Relaxed structures: P63/mmc Zn(0001) on I4/mcm KN3(100)

14 cells of Zn(0001) on 2 of KN3(100), with [5-4-10] along [001]; the film is strained by +0.6% and −0.7% in the plane and +0.4% along its normal. The learned potential PET-MAD placed the film on the substrate, for up to three pairs of terminations. DFT then relaxed up to 6 Å on each side of the interface, with the rest of the substrate held and the rest of the film rigid, and the same atoms of each slab alone.

The interface (K24N72Zn70), relaxed in r2SCAN+rVV10:
166
Lattice="0 6.9073 0 -12.1168 0 0 0 0 43.2" pbc="T T F"
N -7.049 3.446 7.284
N -0.991 3.446 7.284
N -11.129 6.896 7.282
N -5.071 6.896 7.282
N -6.123 3.447 7.993
N -0.065 3.447 7.993
N -12.051 6.902 7.996
N -5.993 6.902 7.996
K -9.091 1.721 8.075
K -3.033 1.721 8.075
K -9.083 5.177 8.077
K -3.025 5.177 8.077
N -6.926 0.001 8.724
N -0.868 0.001 8.724
N -11.245 3.45 8.717
N -5.187 3.45 8.717
N -8.258 3.45 10.229
N -2.199 3.45 10.229
N -9.918 6.902 10.229
N -3.859 6.902 10.229
K -6.058 1.726 10.985
K 0 1.726 10.985
K -6.06 5.18 10.984
K -0.002 5.18 10.984
N -9.076 6.906 11.049
N -3.017 6.906 11.049
N -9.098 3.453 11.05
N -3.04 3.453 11.05
N -8.233 0.002 11.865
N -2.174 0.002 11.865
N -9.94 3.456 11.868
N -3.882 3.456 11.868
N -11.281 0 13.227
N -5.223 0 13.227
N -6.894 3.454 13.227
N -0.836 3.454 13.227
N -6.058 0 14.063
N 0 0 14.063
K -9.088 1.727 14.063
K -3.029 1.727 14.063
N -6.058 3.454 14.063
N 0 3.454 14.063
K -9.088 5.18 14.063
K -3.029 5.18 14.063
N -6.894 0 14.898
N -0.836 0 14.898
N -11.281 3.454 14.898
N -5.223 3.454 14.898
N -9.923 0 16.256
N -3.865 0 16.256
N -8.252 3.454 16.256
N -2.193 3.454 16.256
N -9.088 0 17.092
N -3.029 0 17.092
K -6.058 1.727 17.092
K 0 1.727 17.092
N -9.088 3.454 17.092
N -3.029 3.454 17.092
K -6.058 5.18 17.092
K 0 5.18 17.092
N -8.252 0 17.928
N -2.193 0 17.928
N -9.923 3.454 17.928
N -3.865 3.454 17.928
N -11.251 0.006 19.284
N -6.921 3.446 19.284
N -0.866 3.46 19.265
N -5.189 6.9 19.264
N -12.101 0.019 20.095
K -3.028 1.726 20.13
N -6.071 3.431 20.096
N -0.016 3.478 20.078
K -3.028 5.179 20.131
N -6.039 6.882 20.078
K -9.086 1.726 20.157
K -9.086 5.179 20.167
N -0.834 0.034 20.908
N -5.221 3.415 20.908
N -11.286 3.497 20.892
N -6.885 6.862 20.892
N -9.935 0.012 22.449
N -8.233 3.434 22.447
N -2.129 3.483 22.381
N -3.923 6.874 22.381
N -3 0.15 23.087
K -6.152 1.636 23.089
K -12.021 1.81 23.085
N -3.051 3.295 23.088
N -9.193 3.556 23.123
K -5.938 5.038 23.142
K -0.109 5.314 23.143
N -8.974 6.792 23.124
N -2.078 0.335 23.786
N -3.973 3.106 23.787
N -10.152 3.683 23.779
N -8.014 6.662 23.779
Zn -2.166 0.693 26.068
Zn -3.881 2.727 26.072
Zn -10.769 3.679 26.194
Zn -7.392 6.648 26.201
Zn -4.751 0.255 26.492
Zn -1.294 3.167 26.496
Zn -3.022 5.165 26.55
Zn -11.684 1.219 26.571
Zn -9.083 1.71 26.568
Zn -6.478 2.204 26.572
Zn -8.208 4.187 26.571
Zn -5.629 4.687 26.578
Zn -0.42 5.644 26.578
Zn -9.955 6.14 26.571
Zn -8.792 0.206 28.899
Zn -6.195 0.705 28.902
Zn -3.602 1.201 28.901
Zn -1.038 1.691 28.883
Zn -10.545 2.189 28.916
Zn -7.937 2.68 28.914
Zn -5.321 3.166 28.898
Zn -2.752 3.648 28.878
Zn -0.153 4.146 28.903
Zn -9.677 4.649 28.916
Zn -7.072 5.152 28.927
Zn -4.466 5.649 28.887
Zn -1.893 6.139 28.897
Zn -11.407 6.622 28.918
Zn -4.761 0.214 31.206
Zn -2.164 0.708 31.206
Zn -11.685 1.201 31.206
Zn -9.088 1.695 31.206
Zn -6.492 2.188 31.206
Zn -3.895 2.681 31.206
Zn -1.299 3.175 31.206
Zn -10.819 3.668 31.206
Zn -8.223 4.161 31.206
Zn -5.626 4.655 31.206
Zn -3.03 5.148 31.206
Zn -0.433 5.642 31.206
Zn -9.954 6.135 31.206
Zn -7.357 6.628 31.206
Zn -8.805 0.214 33.502
Zn -6.208 0.707 33.502
Zn -3.612 1.201 33.502
Zn -1.015 1.694 33.502
Zn -10.536 2.187 33.502
Zn -7.939 2.681 33.502
Zn -5.343 3.174 33.502
Zn -2.746 3.668 33.502
Zn -0.15 4.161 33.502
Zn -9.67 4.654 33.502
Zn -7.074 5.148 33.502
Zn -4.477 5.641 33.502
Zn -1.881 6.134 33.502
Zn -11.401 6.628 33.502
Zn -4.77 0.216 35.882
Zn -2.173 0.71 35.882
Zn -11.694 1.203 35.882
Zn -9.097 1.696 35.882
Zn -6.501 2.19 35.882
Zn -3.904 2.683 35.882
Zn -1.308 3.176 35.882
Zn -10.828 3.67 35.882
Zn -8.232 4.163 35.882
Zn -5.635 4.657 35.882
Zn -3.039 5.15 35.882
Zn -0.442 5.643 35.882
Zn -9.963 6.137 35.882
Zn -7.366 6.63 35.882

The strained slab of P63/mmc Zn(0001) alone (Zn70), relaxed in r2SCAN+rVV10:
70
Lattice="0 6.9073 0 -12.1168 0 0 0 0 22.4" pbc="T T F"
Zn -4.748 0.21 6.535
Zn -2.152 0.702 6.538
Zn -11.671 1.195 6.535
Zn -9.076 1.693 6.535
Zn -6.478 2.183 6.537
Zn -3.882 2.676 6.536
Zn -1.287 3.169 6.536
Zn -10.807 3.662 6.537
Zn -8.206 4.159 6.532
Zn -5.613 4.65 6.539
Zn -3.018 5.143 6.537
Zn -0.42 5.636 6.536
Zn -9.94 6.13 6.537
Zn -7.346 6.625 6.537
Zn -8.782 0.208 8.907
Zn -6.187 0.701 8.909
Zn -3.591 1.193 8.91
Zn -0.994 1.687 8.908
Zn -10.514 2.18 8.908
Zn -7.919 2.675 8.908
Zn -5.322 3.168 8.908
Zn -2.724 3.661 8.909
Zn -0.129 4.154 8.908
Zn -9.649 4.646 8.907
Zn -7.054 5.142 8.911
Zn -4.456 5.634 8.909
Zn -1.859 6.128 8.908
Zn -11.379 6.621 8.909
Zn -4.741 0.208 11.193
Zn -2.145 0.701 11.193
Zn -11.665 1.195 11.193
Zn -9.069 1.688 11.193
Zn -6.472 2.182 11.193
Zn -3.875 2.675 11.193
Zn -1.279 3.168 11.193
Zn -10.799 3.662 11.193
Zn -8.203 4.155 11.193
Zn -5.606 4.648 11.193
Zn -3.01 5.142 11.193
Zn -0.414 5.635 11.193
Zn -9.934 6.128 11.193
Zn -7.338 6.622 11.193
Zn -8.785 0.207 13.489
Zn -6.189 0.701 13.489
Zn -3.592 1.194 13.489
Zn -0.996 1.688 13.489
Zn -10.516 2.181 13.489
Zn -7.92 2.674 13.489
Zn -5.323 3.168 13.489
Zn -2.727 3.661 13.489
Zn -0.13 4.154 13.489
Zn -9.651 4.648 13.489
Zn -7.054 5.141 13.489
Zn -4.458 5.635 13.489
Zn -1.861 6.128 13.489
Zn -11.382 6.621 13.489
Zn -4.75 0.21 15.868
Zn -2.154 0.703 15.868
Zn -11.674 1.196 15.868
Zn -9.077 1.69 15.868
Zn -6.481 2.183 15.868
Zn -3.885 2.677 15.868
Zn -1.288 3.17 15.868
Zn -10.808 3.663 15.868
Zn -8.212 4.157 15.868
Zn -5.615 4.65 15.868
Zn -3.019 5.143 15.868
Zn -0.422 5.637 15.868
Zn -9.943 6.13 15.868
Zn -7.346 6.624 15.868
